Relaxed structures from a DFT study of Ta in place of Hf paired with N in place of O at the 180° domain wall on (010) in polar orthorhombic (Pca21) Hf0.5Zr0.5O2

They can include metastable forms and reference structures, such as a clean host or a free molecule. Learned potentials proposed many of the starting structures, and made any amorphous part.

The defect with the wall at one place (Hf35NO143TaZr36), relaxed in r2SCAN+rVV10:
216
Lattice="5.0629 5.2509 0 -5.0629 5.2509 0 -0.0001 0.0004 45.5355" pbc="T T T"
O -1.254 4.109 0.009
O 3.809 4.11 0.009
O -3.807 6.324 0.012
O 1.256 6.324 0.012
Hf 0.048 2.565 1.202
Zr -2.441 5.353 1.228
Zr 2.622 5.353 1.228
Hf 0.048 7.816 1.202
O 1.772 1.962 2.234
O 1.772 7.213 2.234
O -0.756 0.822 2.274
O -0.756 6.073 2.274
O -0.832 3.48 2.788
O -3.366 4.553 2.838
O 1.697 4.553 2.838
O -0.832 8.731 2.788
Zr -2.546 2.806 3.879
Zr 2.517 2.807 3.879
Hf -0.016 5.145 3.898
Hf -0.016 10.396 3.898
O -1.256 1.472 4.898
O -3.803 6.485 4.896
O 1.26 6.485 4.896
O -1.256 6.723 4.898
O 1.26 3.867 5.248
O -1.255 4.088 5.247
O 3.808 4.088 5.247
O 1.26 9.118 5.248
Hf -0.003 2.508 6.252
Zr -2.533 5.445 6.258
Zr 2.53 5.445 6.258
Hf -0.003 7.759 6.252
O 1.801 1.982 7.245
O 1.801 7.233 7.245
O -0.72 0.771 7.272
O -0.72 6.022 7.272
O -0.721 3.396 7.928
O -0.721 8.647 7.928
O -3.262 4.608 7.955
O 1.801 4.608 7.955
Zr -2.535 2.82 8.94
Zr 2.528 2.82 8.94
Hf -0.005 5.134 8.947
Hf -0.005 10.385 8.947
O -1.259 1.463 9.953
O -3.807 6.493 9.952
O 1.256 6.493 9.952
O -1.259 6.714 9.953
O 1.258 3.86 10.304
O -1.259 4.099 10.301
O 3.804 4.099 10.301
O 1.258 9.111 10.304
Hf -0.022 2.521 11.3
Zr -2.551 5.433 11.319
Zr 2.512 5.433 11.319
Hf -0.022 7.772 11.3
O 1.69 1.928 12.362
O -0.84 6.109 12.412
O 4.223 6.109 12.412
O 1.69 7.179 12.362
O -0.764 3.449 12.925
O -0.764 8.7 12.925
O -3.299 4.59 12.965
O 1.763 4.59 12.965
Zr -2.45 2.73 13.97
Zr 2.613 2.73 13.97
Hf 0.039 5.192 13.996
Hf 0.039 10.443 13.996
O -1.266 1.486 15.192
O 1.247 3.7 15.188
O -1.268 4.189 15.225
O 3.795 4.188 15.226
O -3.821 6.403 15.224
O 1.242 6.404 15.224
O -1.266 6.737 15.192
O 1.247 8.951 15.188
Hf -0.061 2.699 16.417
Zr -2.634 5.159 16.442
Zr 2.428 5.159 16.442
Hf -0.061 7.949 16.417
O -1.788 3.298 17.447
O -1.788 8.549 17.448
O 0.739 4.443 17.486
O 0.74 9.693 17.488
O 0.814 1.784 18.005
O 0.814 7.035 18.005
O -1.715 5.959 18.054
O 3.347 5.959 18.054
Hf 0 0.118 19.113
Hf 0 5.369 19.113
Zr -2.534 7.707 19.094
Zr 2.528 7.707 19.094
O 1.237 3.793 20.109
O -1.279 4.027 20.108
O 3.785 4.028 20.109
O 1.236 9.043 20.112
O -1.279 1.394 20.463
O -3.827 6.428 20.464
O 1.236 6.43 20.464
O -1.278 6.645 20.463
Hf -0.019 2.757 21.465
Zr -2.55 5.066 21.472
Zr 2.512 5.069 21.471
Hf -0.018 8.007 21.466
O -1.834 8.528 22.449
O -1.834 3.274 22.453
O 0.687 4.502 22.472
O 0.693 9.747 22.485
O 0.691 1.873 23.148
O -1.825 5.907 23.168
O 3.233 5.905 23.175
O 0.691 7.128 23.154
Hf -0.017 0.135 24.162
Hf -0.008 5.383 24.16
Zr -2.543 7.686 24.15
Zr 2.517 7.691 24.163
O 1.246 3.816 25.137
O -1.288 4.019 25.133
O 3.788 4 25.135
O 1.233 9.061 25.178
O -1.278 1.374 25.533
O -3.823 6.429 25.518
O 1.243 6.431 25.524
O -1.276 6.623 25.527
Hf -0.009 2.761 26.513
Zr 2.525 5.049 26.509
Zr -2.543 5.074 26.515
Hf -0.013 7.989 26.514
O -1.867 3.264 27.461
O 0.699 4.503 27.511
O -1.845 8.497 27.46
O 0.638 9.731 27.575
N 0.656 1.816 28.229
O -1.774 5.882 28.21
O 0.741 7.112 28.184
O 3.276 5.847 28.257
Ta 0.045 0.249 29.148
Hf 0.031 5.394 29.21
Zr -2.534 7.671 29.174
Zr 2.564 7.695 29.195
O 1.277 9.121 30.126
O 1.286 3.823 30.185
O -1.232 3.989 30.166
O 3.845 4.022 30.151
O -1.22 1.352 30.554
O -3.81 6.409 30.587
O 1.289 6.473 30.567
O -1.247 6.619 30.568
Hf 0.025 2.768 31.542
Zr -2.5 5.05 31.545
Zr 2.568 5.051 31.527
Hf 0.021 8.04 31.507
O -1.814 3.254 32.498
O 0.705 4.508 32.536
O -1.81 8.518 32.503
O 0.722 9.749 32.544
O 0.711 1.882 33.23
O 3.254 5.892 33.249
O 0.696 7.137 33.222
O -1.82 5.888 33.263
Hf 0.019 0.138 34.231
Hf 0.018 5.395 34.228
Zr -2.51 7.686 34.225
Zr 2.539 7.68 34.221
O 1.273 3.819 35.206
O -1.245 3.997 35.2
O 3.819 3.999 35.204
O 1.272 9.07 35.211
O -1.247 1.374 35.596
O -3.791 6.444 35.597
O 1.272 6.445 35.595
O -1.245 6.627 35.602
Hf 0.017 2.762 36.568
Zr -2.513 5.059 36.577
Zr 2.548 5.06 36.579
Hf 0.018 8.014 36.574
O -1.804 3.273 37.558
O 0.716 4.5 37.584
O -1.804 8.526 37.559
O 0.718 9.75 37.587
O 0.706 1.877 38.261
O -1.814 5.897 38.288
O 3.249 5.897 38.288
O 0.708 7.126 38.261
Hf 0.004 0.132 39.269
Hf 0.004 5.382 39.269
Zr -2.529 7.69 39.263
Zr 2.535 7.691 39.263
O 1.258 3.803 40.271
O -1.257 4.016 40.271
O 3.806 4.016 40.271
O 1.258 9.053 40.272
O -1.259 1.4 40.629
O -3.805 6.418 40.626
O 1.258 6.417 40.626
O -1.259 6.65 40.628
Hf 0.019 2.743 41.621
Zr -2.514 5.079 41.639
Zr 2.549 5.079 41.639
Hf 0.019 7.994 41.621
O -1.697 3.332 42.682
O -4.23 4.407 42.731
O 0.833 4.407 42.731
O -1.697 8.583 42.682
O 0.753 1.815 43.249
O 0.753 7.066 43.249
O -1.774 5.922 43.288
O 3.289 5.922 43.288
Hf -0.048 0.071 44.317
Zr 2.441 2.532 44.291
Hf -0.048 5.322 44.317
Zr 2.441 7.783 44.291
O -1.259 1.561 45.51
O 1.255 3.777 45.512
O -1.259 6.812 45.51
O 1.255 9.028 45.513

The defect with the wall at one place (Hf35NO143TaZr36), relaxed in r2SCAN+rVV10:
216
Lattice="5.0629 5.2509 0 -5.0629 5.2509 0 -0.0001 0.0004 45.5355" pbc="T T T"
O -1.301 4.101 0.021
O 3.763 4.101 0.022
O -3.843 6.316 0.027
O 1.219 6.316 0.026
Hf 0.009 2.557 1.221
Zr -2.479 5.348 1.248
Zr 2.583 5.347 1.247
Hf 0.007 7.808 1.22
O 1.737 1.96 2.247
O 1.734 7.21 2.246
O -0.791 6.065 2.284
O 4.269 6.067 2.288
O -0.874 3.477 2.801
O -0.875 8.727 2.802
O -3.409 4.546 2.851
O 1.656 4.549 2.854
Zr -2.588 2.801 3.897
Zr 2.475 2.803 3.9
Hf -0.058 5.14 3.917
Hf -0.06 10.386 3.917
O -1.295 1.463 4.91
O -3.843 6.479 4.902
O 1.222 6.483 4.909
O -1.293 6.716 4.904
O 1.216 3.868 5.264
O -1.298 4.076 5.26
O 3.766 4.078 5.268
O 1.217 9.115 5.261
Hf -0.04 2.498 6.262
Zr -2.574 5.439 6.272
Zr 2.49 5.448 6.279
Hf -0.038 7.749 6.271
O 1.79 1.991 7.23
O -0.743 5.999 7.259
O 4.319 6.008 7.281
O 1.782 7.238 7.256
O -0.75 3.376 7.946
O -3.301 4.598 7.972
O 1.773 4.609 7.981
O -0.757 8.626 7.958
Zr -2.57 2.833 8.979
Zr 2.468 2.82 8.951
Hf -0.069 5.12 8.958
Hf -0.06 10.361 8.967
O 1.198 1.266 9.868
O 1.197 6.527 9.932
O -1.304 6.683 9.918
O -1.308 1.415 9.996
O 1.197 3.914 10.322
O -1.306 4.071 10.305
O 1.2 9.148 10.341
O 3.749 4.055 10.358
Hf -0.003 2.499 11.32
Zr 2.444 5.443 11.29
Zr -2.598 5.505 11.315
Hf -0.063 7.741 11.286
N 1.817 1.998 12.249
O -0.691 6.002 12.306
O 1.799 7.252 12.266
O 4.339 5.954 12.413
O -0.783 3.392 12.981
O 1.794 4.652 13.035
O -3.36 4.618 13.064
O -0.64 8.654 13.052
Zr 2.492 2.796 13.918
Zr -2.584 2.811 13.977
Hf -0.036 5.105 13.996
Ta -0.035 10.359 13.992
O -1.276 1.411 14.938
O -3.888 6.422 14.97
O 1.219 6.499 14.978
O -1.308 6.686 14.982
O 3.834 4.144 15.321
O 1.235 3.852 15.362
O -1.298 4.042 15.369
O 1.212 9.122 15.359
Hf -0.044 2.483 16.334
Zr -2.568 5.426 16.348
Zr 2.486 5.437 16.34
Hf -0.045 7.729 16.331
O 1.782 1.973 17.301
O -0.736 5.993 17.346
O 1.78 7.231 17.309
O 4.307 6.009 17.351
O -0.74 3.368 18.026
O 1.776 4.603 18.049
O -0.76 8.63 18.002
O -3.289 4.6 18.053
Zr -2.578 2.809 19.029
Zr 2.479 2.812 19.022
Hf -0.049 5.107 19.038
Hf -0.054 10.361 19.032
O -1.303 1.429 20.014
O -3.851 6.496 20.003
O 1.214 6.495 20.006
O -1.304 6.682 20.006
O 1.212 3.869 20.398
O -1.306 4.054 20.397
O 3.757 4.053 20.389
O 1.21 9.119 20.396
Hf -0.051 2.484 21.378
Zr -2.584 5.437 21.382
Zr 2.481 5.435 21.384
Hf -0.053 7.735 21.375
O 1.768 1.972 22.359
O -0.754 5.997 22.385
O 4.311 5.997 22.387
O 1.768 7.222 22.36
O -0.748 3.37 23.062
O -3.291 4.598 23.086
O 1.772 4.598 23.087
O -0.75 8.623 23.059
Zr -2.575 2.805 24.068
Zr 2.487 2.806 24.069
Hf -0.046 5.115 24.074
Hf -0.045 10.365 24.075
O -1.299 1.443 25.072
O -3.846 6.48 25.071
O 1.216 6.48 25.071
O -1.298 6.694 25.071
O 1.214 3.846 25.429
O -1.302 4.079 25.426
O 3.761 4.078 25.425
O 1.214 9.097 25.428
Hf -0.062 2.503 26.426
Zr -2.591 5.417 26.445
Zr 2.471 5.417 26.444
Hf -0.062 7.754 26.426
O 1.657 1.916 27.479
O -0.872 6.086 27.528
O 4.191 6.086 27.528
O 1.657 7.167 27.479
O -0.802 3.429 28.05
O -3.337 4.575 28.089
O 1.726 4.576 28.089
O -0.802 8.68 28.05
Zr -2.492 2.715 29.098
Zr 2.571 2.715 29.098
Hf -0.002 5.175 29.122
Hf -0.002 10.426 29.122
O -1.3 1.471 30.309
O 1.203 3.686 30.311
O -1.312 4.174 30.348
O 3.751 4.174 30.348
O -3.854 6.389 30.34
O 1.209 6.389 30.34
O -1.3 6.722 30.31
O 1.203 8.937 30.311
Hf -0.101 2.682 31.543
Hf -0.101 7.933 31.543
Zr -2.675 5.145 31.569
Zr 2.388 5.145 31.569
O -1.824 3.286 32.571
O 0.703 4.424 32.611
O -1.824 8.537 32.571
O 0.704 9.675 32.611
O 0.786 1.764 33.121
O 0.786 7.014 33.12
O -1.744 5.948 33.171
O 3.318 5.948 33.171
Hf -0.035 0.103 34.238
Hf -0.035 5.354 34.238
Zr -2.568 7.693 34.219
Zr 2.495 7.693 34.219
O 1.202 3.776 35.233
O -1.314 4.016 35.231
O 3.748 4.016 35.231
O 1.202 9.027 35.233
O -1.31 1.382 35.583
O -3.858 6.412 35.582
O 1.205 6.412 35.582
O -1.31 6.633 35.583
Hf -0.05 2.741 36.591
Zr -2.583 5.055 36.599
Zr 2.48 5.055 36.599
Hf -0.05 7.992 36.591
O -1.855 3.267 37.579
O 0.666 4.48 37.606
O -1.855 8.518 37.58
O 0.666 9.731 37.606
O 0.67 1.853 38.263
O -1.852 5.894 38.29
O 3.211 5.894 38.29
O 0.67 7.104 38.263
Hf -0.047 0.116 39.286
Hf -0.047 5.367 39.286
Zr -2.58 7.682 39.28
Zr 2.483 7.682 39.28
O 1.204 3.788 40.286
O -1.311 4.008 40.286
O 3.752 4.008 40.286
O 1.204 9.039 40.286
O -1.308 1.39 40.639
O -3.855 6.404 40.636
O 1.208 6.404 40.636
O -1.308 6.641 40.639
Hf -0.032 2.731 41.639
Hf -0.032 7.981 41.639
Zr -2.565 5.069 41.659
Zr 2.498 5.069 41.659
O -1.749 3.319 42.694
O 0.78 4.398 42.743
O -1.749 8.571 42.694
O 0.78 9.649 42.743
O 0.712 1.804 43.261
O -1.816 5.911 43.301
O 3.247 5.911 43.302
O 0.712 7.055 43.261
Zr 2.398 2.523 44.311
Hf -0.09 5.313 44.336
Hf 4.973 5.313 44.336
Zr 2.399 7.774 44.311
O -1.295 1.553 45.523
O 1.208 3.768 45.522
O -1.295 6.805 45.522
O 1.208 9.019 45.521

The defect with the wall at one place (Hf35NO143TaZr36), relaxed in r2SCAN+rVV10:
216
Lattice="5.0629 5.2509 0 -5.0629 5.2509 0 -0.0001 0.0004 45.5355" pbc="T T T"
O -1.257 4.111 0.01
O 3.806 4.111 0.009
O -3.809 6.326 0.013
O 1.254 6.326 0.013
Hf 0.044 2.566 1.204
Zr -2.444 5.354 1.229
Zr 2.619 5.354 1.229
Hf 0.045 7.817 1.204
O 1.768 1.963 2.236
O 1.768 7.214 2.236
O -0.76 0.824 2.276
O -0.76 6.075 2.276
O -0.837 3.482 2.789
O -3.37 4.554 2.838
O 1.693 4.554 2.839
O -0.837 8.733 2.788
Zr -2.549 2.807 3.881
Zr 2.513 2.807 3.881
Hf -0.02 5.146 3.899
Hf -0.02 10.397 3.899
O -1.259 1.472 4.899
O -3.806 6.485 4.897
O 1.257 6.485 4.897
O -1.259 6.723 4.9
O 1.256 3.867 5.25
O -1.258 4.088 5.248
O 3.805 4.088 5.248
O 1.256 9.118 5.249
Hf -0.007 2.508 6.253
Zr -2.537 5.445 6.26
Zr 2.526 5.444 6.26
Hf -0.007 7.759 6.253
O 1.797 1.982 7.246
O 1.798 7.233 7.246
O -0.724 0.771 7.273
O -0.724 6.022 7.273
O -0.725 3.396 7.929
O -0.725 8.647 7.929
O -3.266 4.607 7.956
O 1.797 4.607 7.956
Zr -2.539 2.819 8.942
Zr 2.524 2.819 8.942
Hf -0.009 5.133 8.948
Hf -0.009 10.384 8.948
O -1.263 1.462 9.954
O -3.811 6.492 9.953
O 1.252 6.492 9.953
O -1.263 6.712 9.954
O 1.253 3.858 10.305
O -1.263 4.097 10.303
O 3.8 4.097 10.303
O 1.253 9.109 10.305
Hf -0.026 2.519 11.303
Zr -2.555 5.431 11.321
Zr 2.508 5.431 11.321
Hf -0.026 7.77 11.302
O 1.685 1.926 12.364
O -0.844 6.106 12.413
O 4.22 6.106 12.413
O 1.686 7.177 12.364
O -0.769 3.447 12.927
O -0.769 8.698 12.926
O -3.303 4.587 12.968
O 1.759 4.588 12.966
Zr -2.456 2.728 13.973
Zr 2.609 2.728 13.972
Hf 0.034 5.188 13.998
Hf 0.035 10.44 13.997
O -1.271 1.483 15.193
O 1.243 3.697 15.188
O -1.273 4.186 15.229
O 3.792 4.186 15.228
O -3.824 6.398 15.226
O 1.238 6.4 15.225
O -1.27 6.735 15.19
O 1.241 8.948 15.193
Hf -0.066 2.695 16.419
Zr -2.639 5.155 16.446
Zr 2.426 5.158 16.443
Hf -0.065 7.942 16.42
O -1.786 3.297 17.456
O 0.742 4.436 17.487
O -1.787 8.553 17.451
O 0.748 9.679 17.503
O 0.815 1.775 18
O -1.709 5.966 18.043
O 0.814 7.031 18.008
O 3.347 5.963 18.053
Hf -0.011 0.111 19.114
Hf -0.003 5.359 19.11
Zr -2.539 7.703 19.09
Zr 2.521 7.709 19.103
O 1.235 3.786 20.109
O -1.299 4.043 20.105
O 3.778 4.022 20.106
O 1.224 9.032 20.151
O -1.287 1.388 20.469
O -3.833 6.41 20.453
O 1.233 6.411 20.459
O -1.285 6.638 20.461
Hf -0.019 2.751 21.475
Zr -2.556 5.079 21.477
Zr 2.514 5.053 21.471
Hf -0.024 7.976 21.476
O -1.862 3.267 22.428
O -1.842 8.499 22.425
O 0.703 4.494 22.478
O 0.642 9.72 22.541
O 0.754 7.101 23.133
N 0.669 1.804 23.178
O 3.287 5.85 23.209
O -1.761 5.887 23.159
Ta 0.048 0.242 24.106
Zr -2.535 7.67 24.131
Hf 0.032 5.39 24.169
Zr 2.564 7.694 24.154
O 1.285 3.819 25.146
O -1.233 3.99 25.127
O 3.845 4.024 25.111
O 1.276 9.117 25.087
O -1.22 1.352 25.511
O -3.811 6.405 25.544
O 1.288 6.47 25.524
O -1.247 6.62 25.524
Hf 0.024 2.767 26.502
Zr -2.501 5.05 26.505
Zr 2.567 5.05 26.486
Hf 0.019 8.039 26.467
O -1.815 3.252 27.457
O 0.705 4.507 27.496
O -1.811 8.516 27.462
O 0.722 9.748 27.503
O 0.712 1.88 28.189
O -1.819 5.887 28.222
O 3.255 5.891 28.208
O 0.697 7.137 28.181
Hf 0.021 0.138 29.191
Hf 0.02 5.395 29.188
Zr -2.509 7.684 29.185
Zr 2.541 7.679 29.181
O 1.274 3.82 30.164
O -1.244 3.995 30.156
O 3.82 3.997 30.161
O 1.273 9.071 30.168
O -1.246 1.371 30.557
O -3.79 6.446 30.558
O 1.273 6.447 30.555
O -1.243 6.624 30.563
Hf 0.017 2.764 31.527
Zr -2.512 5.057 31.535
Zr 2.548 5.058 31.537
Hf 0.018 8.016 31.532
O -1.814 3.267 32.508
O 0.705 4.507 32.534
O -1.814 8.519 32.51
O 0.706 9.758 32.537
O 0.702 1.882 33.225
O 0.704 7.131 33.226
O -1.818 5.892 33.253
O 3.245 5.893 33.253
Hf 0.013 0.139 34.231
Hf 0.013 5.389 34.23
Zr -2.52 7.684 34.223
Zr 2.545 7.685 34.224
O 1.267 3.819 35.207
O -1.25 4.001 35.206
O 3.813 4.001 35.206
O 1.267 9.07 35.208
O -1.25 1.376 35.598
O -3.797 6.444 35.596
O 1.266 6.444 35.596
O -1.25 6.627 35.598
Hf 0.013 2.763 36.572
Zr -2.519 5.06 36.58
Zr 2.544 5.061 36.579
Hf 0.013 8.013 36.572
O -1.808 3.274 37.56
O 0.713 4.499 37.587
O -1.808 8.525 37.56
O 0.713 9.75 37.587
O 0.704 1.876 38.262
O -1.817 5.898 38.288
O 3.246 5.898 38.288
O 0.704 7.127 38.262
Hf 0 0.132 39.27
Hf 0 5.383 39.27
Zr -2.533 7.692 39.264
Zr 2.53 7.691 39.264
O 1.254 3.803 40.273
O -1.261 4.017 40.272
O 3.802 4.017 40.272
O 1.254 9.054 40.273
O -1.263 1.401 40.629
O -3.809 6.418 40.627
O 1.254 6.418 40.627
O -1.262 6.651 40.629
Hf 0.015 2.744 41.622
Zr -2.518 5.08 41.641
Zr 2.545 5.08 41.641
Hf 0.015 7.995 41.622
O -1.701 3.333 42.682
O -4.235 4.408 42.732
O 0.828 4.408 42.732
O -1.701 8.584 42.682
O 0.75 1.816 43.25
O 0.75 7.067 43.25
O -1.778 5.923 43.289
O 3.285 5.924 43.289
Hf -0.052 0.072 44.318
Zr 2.437 2.533 44.293
Hf -0.052 5.323 44.318
Zr 2.437 7.784 44.293
O -1.261 1.563 45.511
O 1.252 3.778 45.513
O -1.261 6.814 45.511
O 1.252 9.029 45.513

The defect with the wall at one place (Hf35NO143TaZr36), relaxed in r2SCAN+rVV10:
216
Lattice="5.0629 5.2509 0 -5.0629 5.2509 0 -0.0001 0.0004 45.5355" pbc="T T T"
O -1.259 4.112 0.009
O 3.804 4.112 0.008
O -3.806 6.327 0.013
O 1.257 6.327 0.013
Hf 0.045 2.568 1.206
Zr -2.443 5.355 1.233
Zr 2.62 5.356 1.233
Hf 0.045 7.819 1.206
O 1.768 1.966 2.235
O 1.769 7.216 2.235
O -0.759 0.825 2.275
O -0.759 6.076 2.276
O -0.842 3.484 2.789
O -3.375 4.555 2.839
O 1.688 4.555 2.839
O -0.842 8.735 2.789
Zr -2.555 2.81 3.884
Zr 2.508 2.81 3.884
Hf -0.026 5.146 3.903
Hf -0.026 10.397 3.903
O -1.265 1.472 4.898
O -3.811 6.488 4.896
O 1.252 6.488 4.895
O -1.265 6.723 4.898
O 1.249 3.872 5.252
O -1.266 4.087 5.25
O 3.797 4.087 5.25
O 1.249 9.123 5.252
Hf -0.013 2.508 6.255
Zr -2.542 5.448 6.262
Zr 2.521 5.448 6.262
Hf -0.013 7.758 6.255
O 1.802 1.99 7.238
O 1.803 7.241 7.238
O -0.718 0.763 7.264
O -0.718 6.014 7.264
O -0.729 3.391 7.936
O -0.729 8.642 7.936
O -3.27 4.614 7.964
O 1.793 4.615 7.964
Zr -2.558 2.827 8.947
Zr 2.505 2.827 8.947
Hf -0.028 5.127 8.954
Hf -0.027 10.378 8.954
O -1.28 1.447 9.931
O -3.827 6.511 9.93
O 1.236 6.51 9.93
O -1.281 6.698 9.931
O 1.234 3.885 10.318
O -1.282 4.072 10.316
O 3.781 4.073 10.316
O 1.234 9.136 10.318
Hf -0.03 2.502 11.297
Zr -2.561 5.452 11.305
Zr 2.502 5.452 11.305
Hf -0.031 7.752 11.297
O -0.733 0.765 12.31
O 1.788 1.989 12.283
O -0.732 6.015 12.309
O 1.788 7.24 12.283
O -0.73 3.388 12.984
O -3.272 4.616 13.011
O 1.791 4.616 13.01
O -0.73 8.638 12.984
Zr -2.557 2.822 13.989
Zr 2.505 2.822 13.991
Hf -0.028 5.13 13.997
Hf -0.029 10.381 13.996
O -1.282 1.459 14.994
O -3.832 6.496 14.993
O 1.233 6.497 14.995
O -1.283 6.706 14.992
O 1.231 3.862 15.351
O -1.284 4.092 15.355
O 3.779 4.093 15.351
O 1.233 9.114 15.353
Hf -0.047 2.52 16.348
Hf -0.041 7.764 16.346
Zr -2.579 5.432 16.366
Zr 2.487 5.435 16.367
O 1.68 1.931 17.392
O -0.85 6.091 17.439
O 4.215 6.095 17.444
O 1.681 7.186 17.41
O -0.781 3.431 17.992
O -3.32 4.583 18.021
O 1.739 4.588 18.008
O -0.78 8.69 17.972
Zr -2.482 2.743 19.041
Zr 2.582 2.742 19.008
Hf -0.002 5.186 19.044
Hf 0.009 10.433 19.035
O -1.289 1.487 20.245
O 1.225 3.712 20.237
O -3.832 6.399 20.225
O -1.282 6.746 20.2
O -1.321 4.221 20.284
O 3.77 4.193 20.271
O 1.224 6.393 20.257
O 1.209 8.956 20.28
Hf -0.058 2.683 21.464
Zr -2.704 5.19 21.522
Zr 2.412 5.156 21.494
Hf -0.084 7.883 21.46
O -1.785 3.291 22.491
O -1.784 8.532 22.461
O 0.781 4.377 22.564
O 0.712 9.584 22.633
N 0.87 1.632 23.008
O -1.575 5.971 23.02
O 0.935 6.955 22.983
O 3.426 5.897 23.126
Ta 0.08 0.2 24.088
Zr -2.523 7.682 24.087
Zr 2.569 7.707 24.131
Hf 0.052 5.363 24.152
O -1.23 4.024 25.137
O 3.859 4.059 25.115
O 1.28 9.077 25.116
O 1.295 3.774 25.161
O -1.21 1.381 25.466
O -3.82 6.379 25.503
O 1.283 6.444 25.494
O -1.254 6.639 25.482
Hf 0.026 2.76 26.504
Zr -2.501 5.056 26.506
Zr 2.572 5.056 26.48
Hf 0.015 8.025 26.471
O -1.796 3.262 27.464
O -4.324 4.488 27.51
O 0.727 4.501 27.501
O -1.793 8.523 27.464
O 0.743 1.868 28.172
O -1.79 5.897 28.206
O 3.283 5.902 28.187
O 0.723 7.127 28.168
Hf 0.032 0.135 29.188
Hf 0.033 5.39 29.185
Zr -2.497 7.687 29.182
Zr 2.551 7.682 29.178
O 1.282 3.816 30.163
O -1.236 3.999 30.155
O 3.827 4.002 30.159
O 1.281 9.067 30.168
O -1.237 1.374 30.549
O 1.282 6.444 30.549
O -3.781 6.444 30.551
O -1.234 6.626 30.557
Hf 0.024 2.764 31.526
Zr -2.505 5.058 31.535
Zr 2.556 5.058 31.537
Hf 0.026 8.015 31.532
O -1.805 3.267 32.507
O 0.714 4.507 32.533
O -1.805 8.52 32.509
O 0.715 9.758 32.536
O 0.713 1.881 33.222
O -1.807 5.894 33.249
O 3.256 5.895 33.249
O 0.715 7.13 33.222
Hf 0.021 0.139 34.23
Hf 0.021 5.389 34.23
Zr -2.512 7.685 34.223
Zr 2.552 7.686 34.224
O 1.272 3.819 35.206
O -1.244 4.002 35.205
O 3.819 4.002 35.205
O 1.273 9.07 35.206
O -1.243 1.377 35.596
O -3.789 6.444 35.594
O 1.274 6.444 35.594
O -1.243 6.627 35.596
Hf 0.019 2.763 36.573
Zr -2.513 5.061 36.58
Zr 2.55 5.061 36.58
Hf 0.019 8.014 36.572
O -1.802 3.275 37.559
O 0.718 4.5 37.586
O -1.803 8.525 37.559
O 0.718 9.751 37.586
O 0.709 1.876 38.26
O -1.812 5.899 38.287
O 3.251 5.899 38.286
O 0.709 7.127 38.26
Hf 0.005 0.132 39.271
Hf 0.005 5.383 39.271
Zr -2.528 7.693 39.265
Zr 2.534 7.693 39.265
O 1.257 3.804 40.272
O -1.258 4.019 40.271
O 3.805 4.019 40.271
O 1.257 9.055 40.272
O -1.258 1.401 40.628
O -3.805 6.42 40.626
O 1.258 6.42 40.626
O -1.258 6.652 40.628
Hf 0.018 2.745 41.623
Zr -2.515 5.081 41.642
Zr 2.547 5.081 41.642
Hf 0.018 7.996 41.623
O -1.701 3.333 42.681
O -4.235 4.412 42.73
O 0.828 4.412 42.73
O -1.701 8.584 42.681
O 0.751 1.818 43.25
O -1.776 5.924 43.289
O 3.287 5.924 43.289
O 0.751 7.069 43.25
Hf -0.05 0.073 44.32
Zr 2.439 2.535 44.295
Hf -0.05 5.324 44.321
Zr 2.439 7.786 44.295
O -1.258 1.564 45.511
O 1.249 3.779 45.511
O -1.258 6.815 45.511
O 1.249 9.03 45.512
